Relaxed point defects in Cs2CuVSe4 (Fddd)

Each is one defect in a periodic cell, named by the atoms that it adds and removes. Nearby atoms may have rearranged, and its site needn't be the most stable one. Unless it was free, the lattice is the bulk crystal's, which may come from another functional.

Ba in place of one Cs atom (BaCs11Cu6Se24V6, charge +1), relaxed in r2SCAN+rVV10:
48
Lattice="-8.467 7.1779 0 -8.467 -7.1779 0 0 7.1779 12.4309" pbc="T T T"
Cs -3.526 -1.795 1.35
Cs -9.16 -1.849 1.422
Cs -6.356 5.438 1.433
Se -6.428 0.51 1.522
Se -9.095 3.078 1.527
Se -12.122 0.452 1.735
Se -3.399 3.135 1.744
Se -6.272 -4.053 1.791
Se -0.782 0.458 1.778
V -7.76 1.791 2.902
Cu -10.567 1.784 2.95
Cu -4.955 1.792 2.951
Cu -16.231 1.786 3.124
V -13.386 1.805 3.093
V -2.134 1.771 3.088
Se -9.044 0.453 4.245
Se -6.473 3.125 4.246
Se -3.53 0.435 4.339
Se -11.987 3.142 4.34
Se -0.825 3.061 4.468
Se -6.23 7.692 4.469
Cs -3.525 5.39 4.821
Cs -6.398 -1.888 4.9
Cs -9.121 5.485 4.896
Cs -13.214 1.837 7.499
Cs -7.768 1.794 7.471
Cs -10.787 8.926 7.499
Se -10.59 -0.554 8.006
Se -4.939 4.163 8.003
Se -10.447 4.222 8.066
Se -13.557 6.565 8.075
Se -7.841 6.962 8.175
Se -7.687 10.997 8.177
V -3.533 5.393 9.328
V -14.842 5.249 9.432
Cu -0.717 5.252 9.391
V -9.149 5.521 9.425
Cu -6.346 5.526 9.392
Cu -11.995 5.395 9.477
Se -7.822 4.17 10.703
Se -16.175 6.595 10.712
Se -4.783 6.81 10.662
Se -10.753 11.145 10.656
Se -13.492 3.97 10.795
Se -10.49 6.803 10.797
Ba -7.766 8.972 11.038
Cs -10.48 1.818 11.071
Cs -13.516 8.956 11.074

Ba in place of one Cs atom (BaCs11Cu6Se24V6, atomic moments summing to 1 μB), relaxed in r2SCAN+rVV10:
48
Lattice="-8.467 7.1779 0 -8.467 -7.1779 0 0 7.1779 12.4309" pbc="T T T"
Cs -3.525 -1.792 1.327
Cs -9.16 -1.825 1.396
Cs -6.35 5.421 1.396
Se -6.42 0.523 1.512
Se -9.105 3.071 1.52
Se -12.129 0.464 1.738
Se -3.39 3.132 1.748
Se -6.277 -4.046 1.792
Se -0.778 0.458 1.781
V -7.76 1.796 2.904
Cu -10.571 1.79 2.962
Cu -4.951 1.793 2.957
Cu -16.231 1.789 3.127
V -13.39 1.816 3.098
V -2.13 1.768 3.094
Se -3.527 0.433 4.345
Se -9.047 0.461 4.266
Se -6.467 3.128 4.263
Se -11.994 3.152 4.347
Se -0.826 3.061 4.475
Se -6.23 7.699 4.476
Cs -3.525 5.392 4.835
Cs -6.407 -1.882 4.944
Cs -9.114 5.481 4.934
Cs -7.764 1.79 7.506
Cs -13.223 1.852 7.532
Cs -10.776 8.913 7.53
Se -10.59 -0.558 7.987
Se -4.938 4.155 7.984
Se -10.46 4.209 8.051
Se -13.532 6.574 8.054
Se -7.832 6.966 8.167
Se -7.7 10.973 8.171
V -3.534 5.389 9.319
Cu -0.721 5.247 9.379
V -14.848 5.264 9.43
V -9.145 5.504 9.425
Cu -6.344 5.517 9.38
Cu -11.993 5.391 9.485
Se -10.756 11.141 10.649
Se -7.801 4.153 10.715
Se -16.206 6.607 10.728
Se -4.786 6.805 10.654
Se -13.486 3.939 10.79
Se -10.49 6.824 10.793
Cs -10.484 1.824 11.049
Cs -13.518 8.939 11.05
Ba -7.762 8.983 10.989
